Relaxed structures from a DFT study of the bcc Mo(110) / about 15 Å of melt-quenched TiN / bcc Mo(110) junction

They can include metastable forms and reference structures, such as a clean host or a free molecule. Learned potentials proposed many of the starting structures, and made any amorphous part.

One of the parted halves (Mo60N56Ti57), relaxed in r2SCAN with the first 24 atoms held:
173
Lattice="8.9117 0 0 -4.4559 9.4523 0 0 0 48" pbc="T T F"
Mo 2.678 1.024 39.178
Mo 7.134 1.024 39.178
Mo 0.45 2.6 39.178
Mo 4.906 2.6 39.178
Mo -1.778 4.175 39.178
Mo 2.678 4.175 39.178
Mo 0.45 5.75 39.178
Mo 4.906 5.75 39.178
Mo -1.778 7.326 39.178
Mo 2.678 7.326 39.178
Mo -4.006 8.901 39.178
Mo 0.45 8.901 39.178
Mo 0.45 1.024 41.406
Mo 4.906 1.024 41.406
Mo 2.678 2.6 41.406
Mo 7.134 2.6 41.406
Mo 0.45 4.175 41.406
Mo 4.906 4.175 41.406
Mo -1.778 5.75 41.406
Mo 2.678 5.75 41.406
Mo 0.45 7.326 41.406
Mo 4.906 7.326 41.406
Mo -1.778 8.901 41.406
Mo 2.678 8.901 41.406
N 1.525 6.009 16.74
N 3.153 0.114 16.865
N -1.628 4.882 17.041
Ti 2.145 1.588 17.292
N 0.069 1.959 17.43
Ti 1.996 7.694 17.49
Ti 7.353 3.113 17.666
Ti 4.786 0.44 17.797
Ti 2.455 4.843 17.846
Ti -0.143 5.893 17.831
N 5.156 7.43 17.921
Ti 4.365 9.398 17.913
Ti 5.887 5.533 18.327
N 0.31 7.93 18.32
Ti -1.977 8.264 18.271
N 0.854 4.613 18.999
N 2.94 8.789 19.001
N 1.496 0.486 19.05
Ti 4.109 2.926 19.217
Ti 0.853 2.505 19.297
N 6.321 3.655 19.329
N -1.583 6.402 19.293
N 3.969 4.984 19.355
Ti 3.704 6.937 19.618
N 4.922 1.057 19.678
Ti -0.87 4.623 20.213
Ti 1.311 8.555 20.266
Ti 2.939 0.711 20.47
Ti 6.57 1.987 20.518
Ti 8.891 0.008 20.562
N 2.619 2.775 20.56
Ti 2.093 4.805 20.559
N -0.394 2.394 20.816
Ti -2.075 7.266 21.026
N 2.107 6.772 21.1
N 4.877 7.477 21.117
Ti 5.259 4.584 21.221
N 7.052 0.16 21.577
N -0.471 8.588 21.555
N -1.879 5.44 21.834
N 0.593 4.53 21.896
N 1.437 0.546 22.009
N 5.726 2.693 22.053
Ti 1.484 2.623 22.245
Ti 0.554 6.432 22.507
Ti -1.145 3.618 22.623
Ti 3.465 6.854 22.62
Ti 5.414 0.385 22.674
Ti 8.525 0.554 23.013
N 4.46 5.155 23.106
Ti -1.583 9.257 23.245
N 2.876 2.866 23.619
Ti -2.586 5.861 23.692
N 0.024 2.385 23.816
Ti 4.913 3.077 23.781
N 1.865 6.096 23.909
N 3.682 8.321 23.966
N 0.339 8.581 24.11
N 6.928 4.147 24.378
Ti 3.019 4.727 24.643
Ti 1.642 2.059 25.034
Ti 1.932 7.911 25.079
Ti 0.138 4.903 25.226
Ti -3.721 8.542 25.206
N 2.609 0.059 25.256
Ti 7.46 2.363 25.308
Ti -0.999 7.551 25.355
Ti 4.612 0.741 25.479
N -2.971 6.716 25.557
N 5.282 2.669 25.839
N 1.726 3.793 26.069
Ti 5.99 4.655 26.174
N 6.468 0.18 26.285
N 0.359 1.046 26.274
N 3.953 5.075 26.43
N 0.659 6.663 26.385
N -1.149 3.85 26.794
Ti 3.547 3.09 27.113
Ti 2.181 0.398 27.27
Ti 2.158 5.472 27.367
Ti 4.887 6.813 27.403
Ti 8.076 0.067 27.545
Ti 5.995 1.816 27.543
Ti 0.443 2.846 27.509
N 4.203 0.764 27.632
Ti 0.71 8.385 27.645
Ti -0.72 5.86 27.731
N -2.653 5.649 28.347
N 2.051 2.054 28.554
N 7.88 1.872 28.682
N 5.128 3.165 28.701
N 0.605 4.64 28.719
N -3.747 8.507 28.738
N 3.377 6.139 28.782
N 2.107 8.909 28.999
N -0.342 7.29 29.075
Ti -1.643 3.823 29.177
Ti 3.881 1.613 29.441
Ti 4.662 4.893 29.57
Ti -2.288 7.374 29.79
Ti 1.182 0.687 29.938
Ti 1.915 3.589 29.919
Ti 3.394 7.724 29.861
Ti 7.101 1.01 30.281
Ti 0.323 5.808 30.346
N -1.551 9.291 30.337
Ti 0.456 8.608 30.375
N 5.255 1.136 30.656
N 3.47 4.014 31.034
N 5.542 5.97 31.041
N -1.056 4.299 31.064
N 1.767 7.172 31.123
N 1.1 2.433 31.22
Mo 2.55 5.677 32.308
Mo -1.754 5.785 32.399
Mo -1.818 8.96 32.376
Mo 0.343 1.067 32.515
Mo 2.758 2.643 32.498
Mo 7.045 2.776 32.454
Mo 0.461 4.091 32.482
Mo 4.927 4.308 32.452
Mo 4.982 7.385 32.46
Mo 2.721 8.743 32.48
Mo 4.937 1.077 32.588
Mo 0.341 7.311 32.681
Mo 2.662 1.004 34.724
Mo 7.119 1.017 34.724
Mo 0.435 2.592 34.72
Mo 4.909 2.63 34.748
Mo -1.777 4.175 34.699
Mo 2.693 4.158 34.694
Mo 0.462 5.737 34.731
Mo 4.89 5.77 34.67
Mo 2.684 7.312 34.71
Mo -4.011 8.907 34.747
Mo 0.436 8.913 34.744
Mo -1.815 7.331 34.761
Mo 2.673 2.608 36.941
Mo 0.447 4.17 36.949
Mo 4.907 4.18 36.939
Mo -1.79 5.759 36.935
Mo 2.69 5.758 36.944
Mo 0.449 1.019 36.953
Mo 4.907 1.028 36.958
Mo 7.139 2.606 36.951
Mo 0.453 7.326 36.957
Mo 4.898 7.33 36.957
Mo -1.77 8.909 36.953
Mo 2.67 8.904 36.951

One of the parted halves (Mo60N56Ti57, net moment 0.3 μB), relaxed in r2SCAN with the first 24 atoms held:
173
Lattice="8.9117 0 0 -4.4559 9.4523 0 0 0 48" pbc="T T F"
Mo 2.678 1.024 39.178
Mo 7.134 1.024 39.178
Mo 0.45 2.6 39.178
Mo 4.906 2.6 39.178
Mo -1.778 4.175 39.178
Mo 2.678 4.175 39.178
Mo 0.45 5.75 39.178
Mo 4.906 5.75 39.178
Mo -1.778 7.326 39.178
Mo 2.678 7.326 39.178
Mo -4.006 8.901 39.178
Mo 0.45 8.901 39.178
Mo 0.45 1.024 41.406
Mo 4.906 1.024 41.406
Mo 2.678 2.6 41.406
Mo 7.134 2.6 41.406
Mo 0.45 4.175 41.406
Mo 4.906 4.175 41.406
Mo -1.778 5.75 41.406
Mo 2.678 5.75 41.406
Mo 0.45 7.326 41.406
Mo 4.906 7.326 41.406
Mo -1.778 8.901 41.406
Mo 2.678 8.901 41.406
N 1.536 6.02 16.745
N 3.158 0.138 16.868
N -1.621 4.904 17.044
Ti 2.138 1.611 17.272
N 0.052 1.955 17.434
Ti 2 7.716 17.467
Ti 7.356 3.13 17.667
Ti 4.802 0.449 17.78
Ti 2.446 4.822 17.833
Ti -0.136 5.91 17.839
N 5.174 7.432 17.924
Ti 4.366 9.396 17.903
Ti 5.895 5.548 18.329
N 0.313 7.946 18.32
Ti -1.969 8.278 18.273
N 1.504 0.49 19.05
N 0.847 4.606 18.993
N 2.951 8.793 19.006
Ti 4.117 2.94 19.222
Ti 0.86 2.501 19.298
N 6.323 3.664 19.33
N 3.962 4.985 19.341
N -1.574 6.413 19.297
Ti 3.706 6.939 19.617
N 4.909 1.057 19.668
Ti -0.871 4.624 20.214
Ti 1.308 8.554 20.255
Ti 2.939 0.713 20.483
Ti 6.566 1.986 20.515
Ti 8.895 0.01 20.558
N 2.621 2.778 20.563
Ti 2.09 4.808 20.552
N -0.397 2.391 20.808
Ti -2.076 7.266 21.027
N 2.105 6.773 21.096
N 4.873 7.481 21.113
Ti 5.257 4.587 21.218
N 7.047 0.163 21.573
N -0.47 8.593 21.557
N -1.875 5.443 21.835
N 0.593 4.527 21.892
N 1.436 0.548 22.01
N 5.727 2.695 22.051
Ti 1.485 2.627 22.249
Ti 0.549 6.43 22.506
Ti -1.148 3.618 22.621
Ti 3.46 6.854 22.619
Ti 5.415 0.38 22.676
Ti 8.524 0.553 23.009
N 4.458 5.157 23.105
Ti -1.583 9.255 23.247
N 2.875 2.867 23.619
Ti -2.589 5.861 23.691
N 0.022 2.385 23.814
Ti 4.914 3.076 23.781
N 1.861 6.094 23.907
N 3.678 8.321 23.964
N 0.336 8.579 24.112
N 6.925 4.146 24.376
Ti 3.019 4.727 24.643
Ti 1.641 2.058 25.035
Ti 1.929 7.908 25.08
Ti 0.139 4.905 25.225
Ti -3.725 8.543 25.205
N 2.607 0.059 25.256
Ti 7.46 2.362 25.305
Ti -1.003 7.55 25.358
Ti 4.61 0.741 25.479
N -2.973 6.716 25.556
N 5.282 2.668 25.838
N 1.726 3.793 26.069
Ti 5.99 4.656 26.173
N 6.466 0.179 26.285
N 0.357 1.045 26.273
N 3.953 5.074 26.43
N 0.659 6.663 26.385
N -1.15 3.85 26.793
Ti 3.544 3.09 27.114
Ti 2.179 0.397 27.27
Ti 2.158 5.471 27.368
Ti 4.887 6.812 27.402
Ti 8.074 0.067 27.545
Ti 5.993 1.818 27.541
Ti 0.442 2.845 27.508
N 4.201 0.765 27.631
Ti 0.709 8.385 27.646
Ti -0.72 5.861 27.731
N -2.654 5.648 28.346
N 2.049 2.053 28.553
N 7.879 1.872 28.681
N 5.127 3.163 28.703
N 0.604 4.64 28.719
N -3.748 8.507 28.738
N 3.377 6.139 28.781
N 2.107 8.908 29
N -0.343 7.29 29.076
Ti -1.644 3.823 29.176
Ti 3.879 1.613 29.441
Ti 4.661 4.891 29.569
Ti -2.289 7.373 29.79
Ti 1.181 0.686 29.938
Ti 1.914 3.589 29.919
Ti 3.394 7.723 29.862
Ti 7.099 1.009 30.279
Ti 0.323 5.808 30.346
N -1.552 9.291 30.337
Ti 0.455 8.608 30.375
N 5.255 1.138 30.657
N 3.469 4.015 31.034
N 5.54 5.971 31.04
N -1.057 4.299 31.063
N 1.766 7.171 31.123
N 1.099 2.432 31.22
Mo 2.549 5.677 32.308
Mo -1.756 5.785 32.399
Mo -1.819 8.96 32.376
Mo 0.342 1.067 32.514
Mo 2.757 2.643 32.497
Mo 7.044 2.776 32.454
Mo 0.46 4.09 32.482
Mo 4.926 4.309 32.452
Mo 4.981 7.385 32.46
Mo 2.72 8.742 32.479
Mo 4.936 1.076 32.589
Mo 0.34 7.31 32.681
Mo 2.661 1.003 34.724
Mo 7.119 1.017 34.724
Mo 0.435 2.592 34.72
Mo 4.908 2.63 34.748
Mo -1.778 4.175 34.698
Mo 2.692 4.158 34.694
Mo 0.461 5.737 34.731
Mo 4.889 5.769 34.67
Mo 2.683 7.312 34.71
Mo -4.012 8.907 34.747
Mo 0.436 8.912 34.744
Mo -1.816 7.331 34.761
Mo 2.672 2.608 36.941
Mo 0.447 4.169 36.949
Mo 4.907 4.18 36.939
Mo -1.791 5.759 36.935
Mo 2.69 5.758 36.944
Mo 0.449 1.018 36.953
Mo 4.906 1.028 36.958
Mo 7.138 2.606 36.951
Mo 0.452 7.325 36.957
Mo 4.898 7.33 36.957
Mo -1.771 8.909 36.953
Mo 2.67 8.904 36.951

One of the parted halves (Mo60N), relaxed in r2SCAN with the first 24 atoms held:
61
Lattice="8.9117 0 0 -4.4559 9.4523 0 0 0 48" pbc="T T F"
Mo 2.228 0 6.5
Mo 6.684 0 6.5
Mo 0 1.575 6.5
Mo 4.456 1.575 6.5
Mo 2.228 3.151 6.5
Mo 6.684 3.151 6.5
Mo 0 4.726 6.5
Mo 4.456 4.726 6.5
Mo -2.228 6.302 6.5
Mo 2.228 6.302 6.5
Mo 0 7.877 6.5
Mo 4.456 7.877 6.5
Mo 0 0 8.728
Mo 4.456 0 8.728
Mo 2.228 1.575 8.728
Mo 6.684 1.575 8.728
Mo 0 3.151 8.728
Mo 4.456 3.151 8.728
Mo -2.228 4.726 8.728
Mo 2.228 4.726 8.728
Mo 0 6.302 8.728
Mo 4.456 6.302 8.728
Mo -2.228 7.877 8.728
Mo 2.228 7.877 8.728
Mo 2.233 0.001 10.955
Mo 6.677 0 10.951
Mo -0.004 1.574 10.954
Mo 4.456 1.574 10.961
Mo 2.223 3.149 10.961
Mo 6.688 3.151 10.96
Mo -0.003 4.73 10.955
Mo 4.456 4.727 10.96
Mo -2.235 6.301 10.951
Mo 2.234 6.298 10.955
Mo 0.001 7.871 10.964
Mo 4.456 7.883 10.965
Mo 4.46 0 13.195
Mo 2.218 1.567 13.211
Mo 6.688 1.564 13.209
Mo -0.005 3.149 13.205
Mo 4.449 3.15 13.185
Mo -2.225 4.733 13.209
Mo 2.219 4.733 13.213
Mo -0.013 6.317 13.171
Mo 4.458 6.3 13.195
Mo -2.229 7.879 13.203
Mo 2.226 7.873 13.203
Mo 4.443 9.435 13.17
Mo 2.217 0.003 15.301
Mo 4.464 1.564 15.341
Mo 6.562 3.149 15.319
Mo 4.464 4.743 15.346
Mo -2.227 6.303 15.332
Mo 2.221 6.296 15.301
Mo -0.005 7.831 15.313
Mo 4.45 7.923 15.311
Mo 2.226 9.447 15.332
Mo 0.002 1.616 15.409
Mo 2.34 3.148 15.392
Mo -0.004 4.688 15.408
N 0.583 3.153 16.464

One of the parted halves (Mo60N56Ti57), relaxed in r2SCAN with the first 24 atoms held:
173
Lattice="8.9117 0 0 -4.4559 9.4523 0 0 0 48" pbc="T T F"
Mo 3.433 0.09 39.449
Mo 7.888 0.09 39.449
Mo 1.205 1.665 39.449
Mo 5.66 1.665 39.449
Mo -1.023 3.241 39.449
Mo 3.433 3.241 39.449
Mo 1.205 4.816 39.449
Mo 5.66 4.816 39.449
Mo -1.023 6.392 39.449
Mo 3.433 6.392 39.449
Mo -3.251 7.967 39.449
Mo 1.205 7.967 39.449
Mo 1.205 0.09 41.677
Mo 5.66 0.09 41.677
Mo 3.433 1.665 41.677
Mo 7.888 1.665 41.677
Mo 1.205 3.241 41.677
Mo 5.66 3.241 41.677
Mo -1.023 4.816 41.677
Mo 3.433 4.816 41.677
Mo 1.205 6.392 41.677
Mo 5.66 6.392 41.677
Mo -1.023 7.967 41.677
Mo 3.433 7.967 41.677
N 0.993 0.315 16.909
Ti 1.927 1.965 16.998
N 3.646 1.245 17.286
N 3.177 4.15 17.335
N 3.098 7.37 17.314
N -0.255 7.73 17.713
Ti 4.671 3.002 17.774
Ti -1.867 8.891 17.801
Ti 4.128 5.843 17.864
N 6.174 4.485 18.043
Ti 4.276 8.767 18.058
Ti 4.918 0.158 18.413
N 0.876 2.639 18.413
Ti 1.471 7.053 18.419
Ti -0.831 3.614 18.456
Ti -1.584 6.219 18.589
N -3.252 7.504 18.647
N 0.211 5.237 18.708
Ti 1.983 4.288 18.907
N 5.449 1.993 19.226
N 3.106 5.985 19.597
N 1.793 8.676 19.585
N -1.027 9.281 19.665
N 8.701 0.302 19.905
Ti 5.926 3.849 20.242
Ti 0.633 2.133 20.341
Ti 6.752 1.164 20.447
Ti 3.723 1.656 20.419
Ti 4.959 6.317 20.357
N -1.135 3.057 20.457
N -1.984 5.826 20.454
Ti -2.871 9.008 20.504
N 1.684 3.851 20.842
Ti -0.266 4.889 20.837
Ti 3.28 8.236 20.928
Ti 0.333 8.414 21.084
Ti 2.423 5.594 21.464
N 1.997 1.207 21.562
N 5.013 0.8 21.83
N 5.164 7.729 21.797
N 4.87 4.642 21.924
N 1.91 7.546 22.177
Ti -2.213 6.328 22.414
Ti -0.949 2.932 22.734
Ti 1.887 3.037 22.699
N -0.925 7.81 22.662
Ti 5.087 2.651 22.762
Ti 3.227 0.452 22.906
N -0.826 4.91 22.888
Ti 6.429 0.045 23.131
Ti 0.563 6.498 23.2
N 2.158 5.003 23.393
Ti 4.963 8.169 23.717
N 3.447 2.364 23.789
Ti 4.181 5.073 23.774
N 6.563 2.031 23.979
N 0.547 2.546 24.093
N 5.855 6.357 24.262
N -2.496 9.312 24.335
N 3.341 8.92 24.498
Ti -1.386 5.104 24.866
Ti -1.413 7.696 24.981
Ti 8.093 1.325 25.082
Ti 2.109 1.676 25.095
Ti 1.437 4.649 25.242
N 0.451 6.42 25.204
Ti 2.505 7.357 25.452
Ti 5.621 2.713 25.838
N 3.048 5.342 26.057
Ti 5.08 5.809 26.149
N 0.698 0.976 26.543
N 3.797 1.916 26.534
N -1.824 6.301 26.531
N 6.941 1.559 26.857
N 4.385 7.491 26.968
N 1.779 8.205 27.035
N -1.046 8.679 27.041
Ti 0.099 2.761 27.248
Ti 0.098 7.017 27.152
Ti 5.022 0.381 27.332
Ti 3.275 3.691 27.383
N 5.353 4.077 27.459
Ti 3.583 9.275 27.632
Ti 2.288 0.949 27.682
Ti -2.703 7.708 27.764
Ti -1.914 4.978 27.951
Ti 2.782 6.586 28.029
N 1.825 2.621 28.612
Ti 6.362 2.329 28.784
N -0.789 3.559 28.782
N 0.663 6.333 28.903
N -3.188 9.298 29.011
N 4.688 0.941 29.238
N 3.082 4.852 29.277
N -2.663 6.409 29.262
Ti 1.021 4.371 29.361
N 3.068 8.099 29.393
Ti 0.596 1.479 30.011
Ti 4.923 5.168 30.093
Ti 3.465 2.866 30.219
Ti 1.921 9.449 30.244
Ti 4.977 7.929 30.273
N 7.52 1.582 30.421
N 5.513 3.367 30.48
Ti 2.143 6.538 30.51
Ti -0.879 6.591 30.493
Ti 3.448 0.013 30.603
Ti -1.354 3.632 30.691
N 0.478 8.108 31.158
N 2.177 1.595 31.308
N 0.325 4.973 31.253
N 4.071 6.433 31.439
N -2.304 8.001 31.447
Mo 1.231 3.294 32.267
Mo 7.756 1.56 32.548
Mo 1.16 0.168 32.586
Mo 5.545 3.266 32.6
Mo 3.46 4.884 32.741
Mo 5.725 6.502 32.762
Mo 3.408 7.894 32.835
Mo 1.216 9.433 32.842
Mo 3.536 1.676 32.867
Mo -1.11 4.873 32.91
Mo 1.132 6.324 32.85
Mo -0.937 7.979 32.948
Mo 1.176 1.681 34.904
Mo -1.026 3.208 34.919
Mo 3.405 0.101 35.022
Mo 7.92 0.104 34.98
Mo 5.699 1.673 34.991
Mo 3.404 3.238 34.975
Mo 1.205 4.791 34.976
Mo 5.622 4.807 34.999
Mo -1.031 6.38 35.048
Mo 3.428 6.383 35
Mo -3.254 7.967 34.986
Mo 1.228 7.984 35.067
Mo 1.201 0.098 37.229
Mo 5.659 0.1 37.224
Mo 3.43 1.678 37.212
Mo 7.895 1.666 37.207
Mo 1.191 3.23 37.205
Mo 5.666 3.241 37.198
Mo -1.021 4.799 37.22
Mo 3.425 4.809 37.228
Mo 1.211 6.386 37.231
Mo 5.654 6.387 37.22
Mo -1.028 7.968 37.238
Mo 3.443 7.975 37.224

One of the parted halves (Mo60N49Ti51), relaxed in r2SCAN with the first 24 atoms held:
160
Lattice="8.9117 0 0 -4.4559 9.4523 0 0 0 48" pbc="T T F"
Mo 2.228 0 6.5
Mo 6.684 0 6.5
Mo 0 1.575 6.5
Mo 4.456 1.575 6.5
Mo 2.228 3.151 6.5
Mo 6.684 3.151 6.5
Mo 0 4.726 6.5
Mo 4.456 4.726 6.5
Mo -2.228 6.302 6.5
Mo 2.228 6.302 6.5
Mo 0 7.877 6.5
Mo 4.456 7.877 6.5
Mo 0 0 8.728
Mo 4.456 0 8.728
Mo 2.228 1.575 8.728
Mo 6.684 1.575 8.728
Mo 0 3.151 8.728
Mo 4.456 3.151 8.728
Mo -2.228 4.726 8.728
Mo 2.228 4.726 8.728
Mo 0 6.302 8.728
Mo 4.456 6.302 8.728
Mo -2.228 7.877 8.728
Mo 2.228 7.877 8.728
Mo 2.235 0.002 10.943
Mo -0.001 1.568 10.934
Mo 4.472 1.584 10.949
Mo -0.006 4.738 10.949
Mo 4.444 7.86 10.941
Mo 6.678 0.005 10.958
Mo 2.241 3.165 10.954
Mo 6.679 3.157 10.965
Mo 4.46 4.725 10.961
Mo -2.232 6.299 10.967
Mo 2.228 6.314 10.969
Mo 0.001 7.885 10.951
Mo 2.303 1.589 13.14
Mo 0.014 3.144 13.107
Mo 4.457 9.43 13.137
Mo 4.475 0.027 13.198
Mo 6.681 1.589 13.216
Mo 4.476 3.166 13.24
Mo 2.269 4.736 13.207
Mo 6.651 4.704 13.24
Mo 0.021 6.316 13.185
Mo 4.453 6.274 13.216
Mo -2.216 7.889 13.153
Mo 2.186 7.856 13.217
Mo 0.062 1.561 15.143
Mo -0.02 4.59 15.224
Mo 2.274 0.092 15.378
Mo -2.069 6.45 15.398
Mo 4.305 7.727 15.36
Mo 6.792 0.133 15.482
Mo 2.271 3.179 15.48
Mo 0.054 8.042 15.489
Mo 4.622 1.666 15.571
Mo 4.602 4.703 15.635
Mo 2.071 6.315 15.621
Mo 6.897 3.323 16.127
N -2.978 8.049 16.513
N 1.468 1.577 16.709
N 3.818 0.124 16.789
N 7.722 1.495 16.77
N 1.288 4.588 16.817
N 3.859 3.156 16.898
N 3.755 6.213 16.868
N 6.298 4.97 17.073
N 0.972 7.338 17.188
Ti 0.295 0.047 17.5
Ti -0.402 5.93 17.617
Ti 0.343 2.857 17.843
Ti 5.643 6.675 17.845
Ti 3.015 1.633 17.939
Ti 2.856 4.542 18.059
Ti 2.712 7.48 18.153
Ti 6.837 1.201 18.49
Ti 0.06 8.681 18.485
N -1.465 7.35 18.734
Ti 6.57 4.115 19.02
N 4.587 7.843 19.013
N 1.896 3.122 19.069
N -0.096 1.161 19.196
N 2.264 5.965 19.466
Ti -2.531 8.818 19.594
N 1.886 8.947 19.574
N 3.45 0.796 19.75
N 6.352 2.365 19.969
N 4.428 4.154 19.995
Ti 4.192 6.09 20.215
Ti 0.898 4.647 20.366
Ti 3.765 8.982 20.365
Ti -1.41 6.477 20.515
Ti 3.151 2.72 20.556
Ti -0.596 2.381 20.706
N -1.308 4.403 20.755
Ti 1.578 7.326 20.893
Ti 6.058 0.904 21.224
Ti 5.672 3.654 21.542
N -2.433 8.137 21.54
Ti 3.505 0.091 21.645
N 3.518 7.229 21.656
N 1.725 3.524 21.821
N 0.374 6.062 21.876
N 8.093 0.697 21.992
N 4.334 2.127 22.331
N 0.881 8.826 22.352
Ti -1.15 4.984 22.724
Ti 0.961 0 22.771
Ti 5.472 6.677 22.759
Ti 2.881 8.479 23.145
Ti 2.351 2.242 23.223
N 5.79 4.653 23.283
Ti 1.5 4.876 23.388
Ti 0.201 7.385 23.512
Ti 7.912 1.981 23.557
Ti 5.137 0.911 23.848
N -1.59 6.57 23.866
N -0.302 3.939 24.045
N 4.839 8.034 24.136
N 0.761 1.428 24.237
Ti 4.378 3.718 24.28
N 1.93 6.866 24.331
N 7.043 0.377 24.679
N 2.381 3.528 24.783
N -0.202 8.781 24.995
Ti 3.711 6.624 25.166
Ti -2.014 7.981 25.185
Ti -2.356 5.163 25.251
N 5.123 2.335 25.351
Ti 0.101 0.049 25.565
Ti 0.305 3.174 25.732
Ti 1.607 8.372 25.779
N 4.568 4.987 26.007
Ti 3.784 0.973 26.107
Ti 6.815 1.68 26.165
N 2.016 0.004 26.53
N -1.65 3.716 26.613
Ti 2.751 4.063 26.608
N -2.012 6.585 26.682
N 3.48 7.732 26.816
N 0.977 4.796 27.002
N -0.349 1.38 27.111
Ti 5.315 3.489 27.162
N 3.454 2.484 27.638
Ti -0.749 5.29 27.644
Ti 5.019 6.517 27.563
Ti 1.816 6.5 27.722
Ti 1.591 1.429 27.804
Ti -1.452 8.082 28.045
Ti 3.753 8.907 28.443
Ti 4.764 1.164 28.585
N 0.115 6.849 28.62
Ti 7.691 1.973 28.832
N -3.369 7.902 28.924
N 6.528 0.433 29.25
N 0.431 1.153 29.548
Ti 0.879 8.333 29.68
N -0.783 9.284 29.724
Ti -2.726 9.324 30.022

One of the parted halves (Mo60N49Ti51, net moment 0.3 μB), relaxed in r2SCAN with the first 24 atoms held:
160
Lattice="8.9117 0 0 -4.4559 9.4523 0 0 0 48" pbc="T T F"
Mo 2.228 0 6.5
Mo 6.684 0 6.5
Mo 0 1.575 6.5
Mo 4.456 1.575 6.5
Mo 2.228 3.151 6.5
Mo 6.684 3.151 6.5
Mo 0 4.726 6.5
Mo 4.456 4.726 6.5
Mo -2.228 6.302 6.5
Mo 2.228 6.302 6.5
Mo 0 7.877 6.5
Mo 4.456 7.877 6.5
Mo 0 0 8.728
Mo 4.456 0 8.728
Mo 2.228 1.575 8.728
Mo 6.684 1.575 8.728
Mo 0 3.151 8.728
Mo 4.456 3.151 8.728
Mo -2.228 4.726 8.728
Mo 2.228 4.726 8.728
Mo 0 6.302 8.728
Mo 4.456 6.302 8.728
Mo -2.228 7.877 8.728
Mo 2.228 7.877 8.728
Mo 2.235 0.002 10.943
Mo -0.001 1.568 10.934
Mo 4.472 1.584 10.949
Mo -0.006 4.737 10.949
Mo 4.444 7.86 10.941
Mo 6.678 0.005 10.958
Mo 2.241 3.165 10.954
Mo 6.679 3.157 10.965
Mo 4.46 4.725 10.961
Mo -2.232 6.299 10.967
Mo 2.228 6.314 10.969
Mo 0.001 7.885 10.951
Mo 2.304 1.589 13.14
Mo 0.014 3.144 13.107
Mo 4.458 9.429 13.137
Mo 4.475 0.027 13.198
Mo 6.681 1.588 13.216
Mo 4.476 3.166 13.239
Mo 2.269 4.736 13.207
Mo 6.651 4.704 13.239
Mo 0.021 6.316 13.186
Mo 4.453 6.274 13.215
Mo -2.216 7.889 13.153
Mo 2.186 7.856 13.217
Mo 0.062 1.561 15.143
Mo -0.022 4.589 15.223
Mo 2.275 0.093 15.378
Mo -2.069 6.45 15.398
Mo 4.305 7.727 15.36
Mo 6.792 0.131 15.483
Mo 2.271 3.178 15.479
Mo 0.055 8.043 15.49
Mo 4.622 1.666 15.57
Mo 4.604 4.704 15.636
Mo 2.071 6.315 15.621
Mo 6.897 3.322 16.128
N -2.978 8.05 16.513
N 1.469 1.576 16.708
N 3.819 0.125 16.79
N 7.721 1.494 16.772
N 1.287 4.588 16.814
N 3.859 3.157 16.897
N 3.755 6.213 16.868
N 6.3 4.97 17.074
N 0.972 7.339 17.189
Ti 0.295 0.046 17.499
Ti -0.403 5.931 17.617
Ti 0.342 2.856 17.844
Ti 5.644 6.675 17.844
Ti 3.015 1.635 17.938
Ti 2.854 4.543 18.054
Ti 2.711 7.481 18.154
Ti 6.843 1.199 18.496
Ti 0.06 8.682 18.489
N -1.467 7.352 18.733
Ti 6.578 4.112 19.022
N 4.586 7.839 19.014
N 1.897 3.124 19.066
N -0.088 1.155 19.201
N 2.263 5.964 19.465
Ti -2.534 8.823 19.593
N 1.887 8.947 19.577
N 3.449 0.8 19.748
N 6.36 2.362 19.976
N 4.428 4.151 19.998
Ti 4.19 6.087 20.215
Ti 0.892 4.649 20.359
Ti 3.766 8.976 20.367
Ti -1.411 6.48 20.513
Ti 3.148 2.72 20.555
Ti -0.58 2.381 20.714
N -1.309 4.404 20.755
Ti 1.575 7.326 20.894
Ti 6.063 0.9 21.23
Ti 5.673 3.649 21.54
N -2.439 8.139 21.537
Ti 3.504 0.088 21.642
N 3.519 7.226 21.658
N 1.697 3.509 21.811
N 0.372 6.062 21.875
N 8.091 0.691 21.995
N 4.327 2.131 22.339
N 0.878 8.823 22.355
Ti -1.153 4.985 22.723
Ti 0.957 0 22.772
Ti 5.467 6.676 22.757
Ti 2.341 2.24 23.213
Ti 2.876 8.472 23.15
N 5.789 4.654 23.278
Ti 1.496 4.874 23.38
Ti 0.203 7.384 23.52
Ti 7.9 1.975 23.556
Ti 5.123 0.903 23.849
N -1.591 6.571 23.866
N -0.305 3.94 24.044
N 4.838 8.036 24.138
N 0.753 1.427 24.245
Ti 4.379 3.706 24.261
N 1.932 6.863 24.329
N 7.039 0.376 24.676
N 2.378 3.528 24.767
N -0.198 8.766 25.013
Ti 3.712 6.624 25.161
Ti -2.024 7.98 25.18
N 5.113 2.326 25.349
Ti -2.355 5.157 25.254
Ti 0.11 0.057 25.571
Ti 0.309 3.155 25.717
Ti 1.623 8.38 25.787
N 4.573 4.981 25.984
Ti 3.789 0.962 26.121
Ti 6.81 1.679 26.168
N 2.016 -0.001 26.54
N -1.662 3.719 26.61
Ti 2.751 4.061 26.591
N -2.017 6.578 26.685
N 3.47 7.732 26.816
N 0.986 4.764 27.009
N -0.35 1.379 27.113
Ti 5.296 3.488 27.16
Ti 5.028 6.499 27.545
N 3.449 2.482 27.639
Ti -0.729 5.244 27.668
Ti 1.84 6.484 27.727
Ti 1.592 1.43 27.809
Ti -1.488 8.079 28.036
Ti 3.748 8.901 28.449
Ti 4.773 1.17 28.602
N 0.11 6.859 28.58
Ti 7.701 1.984 28.832
N -3.376 7.88 28.929
N 6.532 0.447 29.255
N 0.433 1.132 29.542
Ti 0.878 8.321 29.677
N -0.789 9.296 29.692
Ti -2.73 9.309 30.023
